Relaxed structures: Fm-3m MgSe(100) on P42/mnm SnO2(100)

6 cells of MgSe(100) on 6 of SnO2(100), with [011] along [01-2]; the film is strained by +4.4% and −1.8% in the plane and −0.5% along its normal. The learned potential PET-MAD placed the film on the substrate, for up to three pairs of terminations. DFT then relaxed up to 6 Å on each side of the interface, with the rest of the substrate held and the rest of the film rigid, and the same atoms of each slab alone.

The strained slab of Fm-3m MgSe(100) alone (42 Mg and 42 Se atoms), relaxed in r2SCAN+rVV10:
84
Lattice="6.4097 4.7519 0 -6.4097 9.5039 0 0 0 30.24" pbc="T T F"
Se -0.066 4.25 6.895
Se 3.138 6.626 6.895
Se -2.204 7.417 6.895
Se 1.001 9.794 6.895
Se -4.339 10.587 6.895
Se -1.134 12.963 6.895
Mg -0.6 1.484 7.123
Mg 2.605 3.859 7.123
Mg -2.736 4.651 7.123
Mg 0.469 7.028 7.123
Mg -4.872 7.82 7.123
Mg -1.668 10.195 7.123
Mg -0.066 4.251 9.635
Mg 3.139 6.627 9.635
Mg -2.203 7.419 9.635
Mg 1.002 9.795 9.635
Mg -4.339 10.587 9.635
Mg -1.134 12.963 9.635
Se -0.6 1.478 9.725
Se 2.604 3.854 9.725
Se -2.737 4.646 9.725
Se 0.467 7.022 9.725
Se -4.874 7.814 9.725
Se -1.669 10.19 9.725
Mg -0.602 1.479 12.409
Mg 2.603 3.855 12.409
Se -0.068 4.251 12.409
Mg -2.738 4.647 12.409
Se 3.137 6.627 12.409
Mg 0.467 7.023 12.409
Se -2.204 7.419 12.409
Mg -4.875 7.815 12.409
Se 1.001 9.795 12.409
Mg -1.67 10.191 12.409
Se -4.341 10.587 12.409
Se -1.136 12.963 12.409
Se -0.602 1.479 15.121
Se 2.603 3.855 15.121
Mg -0.068 4.251 15.121
Se -2.738 4.647 15.121
Mg 3.137 6.627 15.121
Se 0.467 7.023 15.121
Mg -2.204 7.419 15.121
Se -4.875 7.815 15.121
Mg 1.001 9.795 15.121
Se -1.67 10.191 15.121
Mg -4.341 10.587 15.121
Mg -1.136 12.963 15.121
Mg -0.602 1.479 17.833
Mg 2.603 3.855 17.833
Se -0.068 4.251 17.833
Mg -2.738 4.647 17.833
Se 3.137 6.627 17.833
Mg 0.467 7.023 17.833
Se -2.204 7.419 17.833
Mg -4.875 7.815 17.833
Se 1.001 9.795 17.833
Mg -1.67 10.191 17.833
Se -4.341 10.587 17.833
Se -1.136 12.963 17.833
Se -0.602 1.474 20.502
Se 2.603 3.85 20.502
Se -2.739 4.642 20.502
Se 0.466 7.018 20.502
Se -4.875 7.81 20.502
Se -1.67 10.186 20.502
Mg -0.064 4.258 20.605
Mg 3.141 6.634 20.605
Mg -2.201 7.426 20.605
Mg 1.004 9.802 20.605
Mg -4.337 10.594 20.605
Mg -1.132 12.97 20.605
Mg -0.604 1.484 23.119
Mg 2.601 3.86 23.119
Mg -2.741 4.652 23.119
Mg 0.464 7.028 23.119
Mg -4.877 7.82 23.119
Mg -1.672 10.196 23.119
Se -0.072 4.247 23.325
Se 3.133 6.623 23.325
Se -2.209 7.415 23.325
Se 0.996 9.791 23.325
Se -4.345 10.583 23.325
Se -1.14 12.959 23.325
